Relaxed structures from a DFT study of CH3 adsorbed on bare NiAl(110)

They can include metastable forms and reference structures, such as a clean host or a free molecule. Learned potentials proposed many of the starting structures, and made any amorphous part.

A slab (32 Al, 1 C, 3 H and 32 Ni atoms), relaxed in r2SCAN+rVV10 with the first 32 atoms held:
68
Lattice="11.4299 0 0 -5.7149 8.0822 0 0 0 23" pbc="T T F"
Al 1.429 0 5
Al 4.286 0 5
Al 7.144 0 5
Al 10.001 0 5
Ni 0 2.021 5
Ni 2.857 2.021 5
Ni 5.715 2.021 5
Ni 8.572 2.021 5
Al -1.429 4.041 5
Al 1.429 4.041 5
Al 4.286 4.041 5
Al 7.144 4.041 5
Ni -2.857 6.062 5
Ni 0 6.062 5
Ni 2.857 6.062 5
Ni 5.715 6.062 5
Ni 0 0 7.021
Ni 2.857 0 7.021
Ni 5.715 0 7.021
Ni 8.572 0 7.021
Al -1.429 2.021 7.021
Al 1.429 2.021 7.021
Al 4.286 2.021 7.021
Al 7.144 2.021 7.021
Ni -2.857 4.041 7.021
Ni 0 4.041 7.021
Ni 2.857 4.041 7.021
Ni 5.715 4.041 7.021
Al -4.286 6.062 7.021
Al -1.429 6.062 7.021
Al 1.429 6.062 7.021
Al 4.286 6.062 7.021
Al 1.435 0.013 9.023
Al 4.287 0 9.032
Al 7.136 0.012 9.024
Al 10.001 0.029 9.035
Ni 0.008 2.034 9.015
Ni 2.862 2.049 9.026
Ni 5.713 2.048 9.03
Ni 8.562 2.031 9.018
Al -1.428 4.045 9.043
Al 4.288 4.058 9.029
Ni -2.857 6.065 9.004
Ni 0 6.066 9.006
Ni 2.871 6.075 9.033
Ni 5.702 6.075 9.031
Al 1.447 4.054 9.076
Al 7.124 4.054 9.078
Ni 0.019 0.021 10.933
Ni 5.728 0 10.939
Ni 8.555 0.02 10.932
Ni -2.873 8.08 10.94
Ni 2.932 4.043 11.03
Ni 5.64 4.038 11.04
Ni -2.845 4.055 10.956
Ni -0.01 4.054 10.956
Al 4.285 1.935 11.07
Al -1.431 2.029 11.144
Al 1.427 2.038 11.131
Al 7.149 2.035 11.136
Al -4.265 6.076 11.099
Al -1.427 6.074 11.138
Al 1.407 6.079 11.104
Al 4.287 6.149 11.115
C 4.291 4.684 12.703
H 3.407 4.134 13.067
H 5.179 4.123 13.051
H 4.304 5.623 13.28

A slab (32 Al, 1 C, 3 H and 32 Ni atoms), relaxed in rev-vdW-DF2 with the first 32 atoms held:
68
Lattice="11.5225 0 0 -5.7612 8.1476 0 0 0 23.1863" pbc="T T F"
Al 1.441 0 5.04
Al 4.321 0 5.04
Al 7.202 0 5.04
Al 10.082 0 5.04
Ni 0 2.037 5.04
Ni 2.88 2.037 5.04
Ni 5.761 2.037 5.04
Ni 8.641 2.037 5.04
Al -1.441 4.074 5.04
Al 1.441 4.074 5.04
Al 4.321 4.074 5.04
Al 7.202 4.074 5.04
Ni -2.88 6.111 5.04
Ni 0 6.111 5.04
Ni 2.88 6.111 5.04
Ni 5.761 6.111 5.04
Ni 0 0 7.078
Ni 2.88 0 7.078
Ni 5.761 0 7.078
Ni 8.641 0 7.078
Al -1.441 2.037 7.078
Al 1.441 2.037 7.078
Al 4.321 2.037 7.078
Al 7.202 2.037 7.078
Ni -2.88 4.074 7.078
Ni 0 4.074 7.078
Ni 2.88 4.074 7.078
Ni 5.761 4.074 7.078
Al -4.321 6.111 7.078
Al -1.441 6.111 7.078
Al 1.441 6.111 7.078
Al 4.321 6.111 7.078
Al 1.448 0.015 9.098
Al 4.322 0 9.107
Al 7.193 0.013 9.099
Al 10.082 0.032 9.108
Ni 8.629 2.048 9.089
Ni 0.009 2.051 9.084
Ni 2.887 2.068 9.097
Ni 5.758 2.067 9.1
Al -1.44 4.078 9.119
Al 4.324 4.093 9.104
Ni -2.88 6.114 9.073
Ni 0 6.114 9.075
Ni 2.894 6.124 9.104
Ni 5.748 6.125 9.103
Al 1.458 4.088 9.15
Al 7.182 4.088 9.153
Ni 0.019 0.023 11.024
Ni 8.625 0.023 11.022
Ni -2.871 4.089 11.049
Ni -0.008 4.088 11.048
Ni -2.896 8.145 11.033
Ni 0.012 8.147 11.032
Ni 2.95 4.077 11.115
Ni 5.692 4.071 11.128
Al -1.442 2.047 11.245
Al 4.32 1.953 11.167
Al 1.439 2.055 11.234
Al 7.206 2.051 11.239
Al -4.3 6.127 11.199
Al -1.439 6.123 11.239
Al 1.419 6.13 11.204
Al 4.32 6.199 11.207
C 4.327 4.741 12.816
H 3.437 4.184 13.178
H 5.224 4.177 13.161
H 4.34 5.684 13.4

A slab (32 Al, 1 C, 3 H and 32 Ni atoms), relaxed in vdW-DF2 with the first 32 atoms held:
68
Lattice="11.7522 0 0 -5.8761 8.3101 0 0 0 23.6486" pbc="T T F"
Al 1.469 0 5.141
Al 4.407 0 5.141
Al 7.346 0 5.141
Al 10.283 0 5.141
Ni 0 2.078 5.141
Ni 2.938 2.078 5.141
Ni 5.876 2.078 5.141
Ni 8.814 2.078 5.141
Al -1.469 4.155 5.141
Al 1.469 4.155 5.141
Al 4.407 4.155 5.141
Al 7.346 4.155 5.141
Ni -2.938 6.233 5.141
Ni 0 6.233 5.141
Ni 2.938 6.233 5.141
Ni 5.876 6.233 5.141
Ni 0 0 7.219
Ni 2.938 0 7.219
Ni 5.876 0 7.219
Ni 8.814 0 7.219
Al -1.469 2.078 7.219
Al 1.469 2.078 7.219
Al 4.407 2.078 7.219
Al 7.346 2.078 7.219
Ni -2.938 4.155 7.219
Ni 0 4.155 7.219
Ni 2.938 4.155 7.219
Ni 5.876 4.155 7.219
Al -4.407 6.233 7.219
Al -1.469 6.233 7.219
Al 1.469 6.233 7.219
Al 4.407 6.233 7.219
Ni 0.005 2.084 9.24
Ni 2.934 2.07 9.239
Ni 5.88 2.07 9.24
Ni 8.81 2.085 9.241
Ni -2.935 6.233 9.242
Ni -0.003 6.232 9.242
Al 4.409 0.001 9.304
Al 10.282 0.003 9.319
Al -1.47 4.154 9.305
Al 1.464 4.161 9.293
Al 4.408 4.152 9.319
Al 7.35 4.159 9.292
Ni 2.967 6.232 9.312
Ni 5.847 6.233 9.31
Al -4.402 8.304 9.293
Al 1.464 8.306 9.292
Ni 0.025 0.008 11.245
Ni 8.786 0.008 11.244
Ni 2.913 4.146 11.244
Ni 5.904 4.148 11.243
Ni 2.943 0.009 11.268
Ni 5.873 0.007 11.266
Ni -0.003 4.149 11.268
Ni -2.936 4.15 11.266
Al -4.381 6.234 11.435
Al 1.442 6.236 11.435
Al 1.469 2.078 11.471
Al 4.411 2.089 11.462
Al 7.345 2.079 11.477
Al 10.279 2.068 11.461
Al -1.469 6.233 11.464
Al 4.408 6.235 11.897
C 4.395 6.215 13.921
H 3.576 5.591 14.288
H 5.335 5.806 14.301
H 4.268 7.228 14.313

A slab (32 Al, 1 C, 3 H and 32 Ni atoms), relaxed in RPBE with the first 32 atoms held:
68
Lattice="11.6665 0 0 -5.8332 8.2494 0 0 0 23.4761" pbc="T T F"
Al 1.459 0 5.104
Al 4.375 0 5.104
Al 7.292 0 5.104
Al 10.208 0 5.104
Ni 0 2.063 5.104
Ni 2.916 2.063 5.104
Ni 5.833 2.063 5.104
Ni 8.749 2.063 5.104
Al -1.459 4.125 5.104
Al 1.459 4.125 5.104
Al 4.375 4.125 5.104
Al 7.292 4.125 5.104
Ni -2.916 6.188 5.104
Ni 0 6.188 5.104
Ni 2.916 6.188 5.104
Ni 5.833 6.188 5.104
Ni 0 0 7.166
Ni 2.916 0 7.166
Ni 5.833 0 7.166
Ni 8.749 0 7.166
Al -1.459 2.063 7.166
Al 1.459 2.063 7.166
Al 4.375 2.063 7.166
Al 7.292 2.063 7.166
Ni -2.916 4.125 7.166
Ni 0 4.125 7.166
Ni 2.916 4.125 7.166
Ni 5.833 4.125 7.166
Al -4.375 6.188 7.166
Al -1.459 6.188 7.166
Al 1.459 6.188 7.166
Al 4.375 6.188 7.166
Al 1.466 0.014 9.217
Al 4.376 0.002 9.225
Al 7.283 0.013 9.218
Al 10.208 0.031 9.228
Ni 0.01 2.076 9.195
Ni 2.921 2.093 9.204
Ni 5.832 2.092 9.208
Ni 8.737 2.074 9.199
Al -1.458 4.129 9.238
Al 4.378 4.144 9.223
Ni -2.915 6.192 9.182
Ni -0.001 6.192 9.184
Ni 2.932 6.2 9.22
Ni 5.818 6.201 9.219
Al 1.474 4.14 9.267
Al 7.274 4.14 9.271
Ni 0.017 0.023 11.175
Ni 2.904 0.003 11.183
Ni 5.843 0.005 11.182
Ni 8.735 0.022 11.173
Ni -2.904 4.141 11.2
Ni -0.01 4.14 11.2
Al 4.374 1.99 11.291
Ni 2.98 4.133 11.259
Ni 5.766 4.129 11.274
Al -4.35 6.207 11.319
Al 1.433 6.209 11.324
Al -1.46 2.073 11.364
Al 1.457 2.083 11.354
Al 7.295 2.08 11.358
Al -1.457 6.203 11.358
Al 4.375 6.266 11.353
C 4.386 4.839 13.029
H 3.495 4.288 13.385
H 5.279 4.276 13.37
H 4.4 5.79 13.596

A slab (32 Al and 32 Ni atoms), relaxed in rev-vdW-DF2 with the first 32 atoms held:
64
Lattice="11.5225 0 0 -5.7612 8.1476 0 0 0 23.1863" pbc="T T F"
Al 1.441 0 5.04
Al 4.321 0 5.04
Al 7.202 0 5.04
Al 10.082 0 5.04
Ni 0 2.037 5.04
Ni 2.88 2.037 5.04
Ni 5.761 2.037 5.04
Ni 8.641 2.037 5.04
Al -1.441 4.074 5.04
Al 1.441 4.074 5.04
Al 4.321 4.074 5.04
Al 7.202 4.074 5.04
Ni -2.88 6.111 5.04
Ni 0 6.111 5.04
Ni 2.88 6.111 5.04
Ni 5.761 6.111 5.04
Ni 0 0 7.078
Ni 2.88 0 7.078
Ni 5.761 0 7.078
Ni 8.641 0 7.078
Al -1.441 2.037 7.078
Al 1.441 2.037 7.078
Al 4.321 2.037 7.078
Al 7.202 2.037 7.078
Ni -2.88 4.074 7.078
Ni 0 4.074 7.078
Ni 2.88 4.074 7.078
Ni 5.761 4.074 7.078
Al -4.321 6.111 7.078
Al -1.441 6.111 7.078
Al 1.441 6.111 7.078
Al 4.321 6.111 7.078
Al 1.441 0 9.118
Al 4.321 0 9.118
Al 7.202 0 9.118
Al 10.082 0 9.118
Ni 0 2.037 9.083
Ni 2.879 2.036 9.084
Ni 5.761 2.037 9.084
Ni 8.642 2.037 9.084
Al -1.441 4.074 9.118
Al 1.441 4.074 9.118
Al 4.321 4.074 9.119
Al 7.202 4.074 9.118
Ni -2.88 6.11 9.083
Ni 0 6.11 9.083
Ni 2.88 6.111 9.083
Ni 5.761 6.111 9.083
Ni 0 0 11.039
Ni 5.761 0 11.039
Ni 8.641 0 11.038
Ni -2.88 4.074 11.04
Ni 0.001 4.074 11.039
Ni 2.88 4.075 11.039
Ni 5.761 4.074 11.039
Ni -2.881 8.146 11.039
Al -1.44 2.037 11.243
Al 1.44 2.036 11.242
Al 4.321 2.037 11.242
Al 7.202 2.037 11.242
Al -4.321 6.11 11.242
Al -1.441 6.111 11.242
Al 1.441 6.111 11.242
Al 4.321 6.11 11.242

A slab (32 Al and 32 Ni atoms), relaxed in RPBE with the first 32 atoms held:
64
Lattice="11.6665 0 0 -5.8332 8.2494 0 0 0 23.4761" pbc="T T F"
Al 1.459 0 5.104
Al 4.375 0 5.104
Al 7.292 0 5.104
Al 10.208 0 5.104
Ni 0 2.063 5.104
Ni 2.916 2.063 5.104
Ni 5.833 2.063 5.104
Ni 8.749 2.063 5.104
Al -1.459 4.125 5.104
Al 1.459 4.125 5.104
Al 4.375 4.125 5.104
Al 7.292 4.125 5.104
Ni -2.916 6.188 5.104
Ni 0 6.188 5.104
Ni 2.916 6.188 5.104
Ni 5.833 6.188 5.104
Ni 0 0 7.166
Ni 2.916 0 7.166
Ni 5.833 0 7.166
Ni 8.749 0 7.166
Al -1.459 2.063 7.166
Al 1.459 2.063 7.166
Al 4.375 2.063 7.166
Al 7.292 2.063 7.166
Ni -2.916 4.125 7.166
Ni 0 4.125 7.166
Ni 2.916 4.125 7.166
Ni 5.833 4.125 7.166
Al -4.375 6.188 7.166
Al -1.459 6.188 7.166
Al 1.459 6.188 7.166
Al 4.375 6.188 7.166
Al 1.459 0 9.238
Al 4.375 0 9.238
Al 7.292 0 9.238
Al 10.208 0 9.238
Ni 0 2.063 9.196
Ni 2.915 2.062 9.197
Ni 5.833 2.063 9.197
Ni 8.751 2.063 9.197
Al -1.459 4.125 9.238
Al 1.459 4.125 9.238
Al 4.375 4.125 9.239
Al 7.292 4.125 9.238
Ni -2.916 6.186 9.196
Ni 0 6.186 9.196
Ni 2.916 6.188 9.196
Ni 5.833 6.188 9.196
Ni 0 0 11.194
Ni 5.833 0 11.194
Ni 8.749 0 11.193
Ni -2.916 4.125 11.195
Ni 0.001 4.125 11.194
Ni 2.916 4.126 11.194
Ni 5.833 4.125 11.194
Ni -2.917 8.248 11.194
Al -1.458 2.063 11.364
Al 1.458 2.062 11.363
Al 4.375 2.063 11.363
Al 7.292 2.063 11.363
Al -4.375 6.186 11.363
Al -1.459 6.188 11.363
Al 1.459 6.188 11.363
Al 4.375 6.186 11.363

A slab (32 Al and 32 Ni atoms), relaxed in vdW-DF2 with the first 32 atoms held:
64
Lattice="11.7522 0 0 -5.8761 8.3101 0 0 0 23.6486" pbc="T T F"
Al 1.469 0 5.141
Al 4.407 0 5.141
Al 7.346 0 5.141
Al 10.283 0 5.141
Ni 0 2.078 5.141
Ni 2.938 2.078 5.141
Ni 5.876 2.078 5.141
Ni 8.814 2.078 5.141
Al -1.469 4.155 5.141
Al 1.469 4.155 5.141
Al 4.407 4.155 5.141
Al 7.346 4.155 5.141
Ni -2.938 6.233 5.141
Ni 0 6.233 5.141
Ni 2.938 6.233 5.141
Ni 5.876 6.233 5.141
Ni 0 0 7.219
Ni 2.938 0 7.219
Ni 5.876 0 7.219
Ni 8.814 0 7.219
Al -1.469 2.078 7.219
Al 1.469 2.078 7.219
Al 4.407 2.078 7.219
Al 7.346 2.078 7.219
Ni -2.938 4.155 7.219
Ni 0 4.155 7.219
Ni 2.938 4.155 7.219
Ni 5.876 4.155 7.219
Al -4.407 6.233 7.219
Al -1.469 6.233 7.219
Al 1.469 6.233 7.219
Al 4.407 6.233 7.219
Al 10.283 -0.001 9.308
Ni 0 2.076 9.252
Ni 2.939 2.076 9.252
Ni 5.876 2.077 9.252
Ni 8.814 2.076 9.252
Al -1.469 4.154 9.311
Al 1.47 4.154 9.311
Al 4.407 4.153 9.308
Al 7.345 4.154 9.311
Ni -2.939 6.231 9.252
Ni 0.002 6.231 9.252
Ni 2.94 6.231 9.251
Ni 5.874 6.232 9.251
Al -4.408 8.309 9.311
Al -1.469 8.308 9.311
Al 1.469 8.309 9.311
Ni 0.001 4.152 11.277
Ni 2.942 4.153 11.276
Ni 5.873 4.153 11.276
Ni 8.813 4.152 11.277
Ni -2.939 8.308 11.277
Ni 0.001 8.308 11.277
Ni 2.942 8.307 11.276
Ni 5.872 8.307 11.276
Al -1.469 2.076 11.474
Al 1.469 2.075 11.472
Al 4.407 2.074 11.474
Al 7.345 2.075 11.472
Al -1.469 6.23 11.474
Al 1.469 6.23 11.473
Al 4.407 6.23 11.474
Al 7.345 6.23 11.473
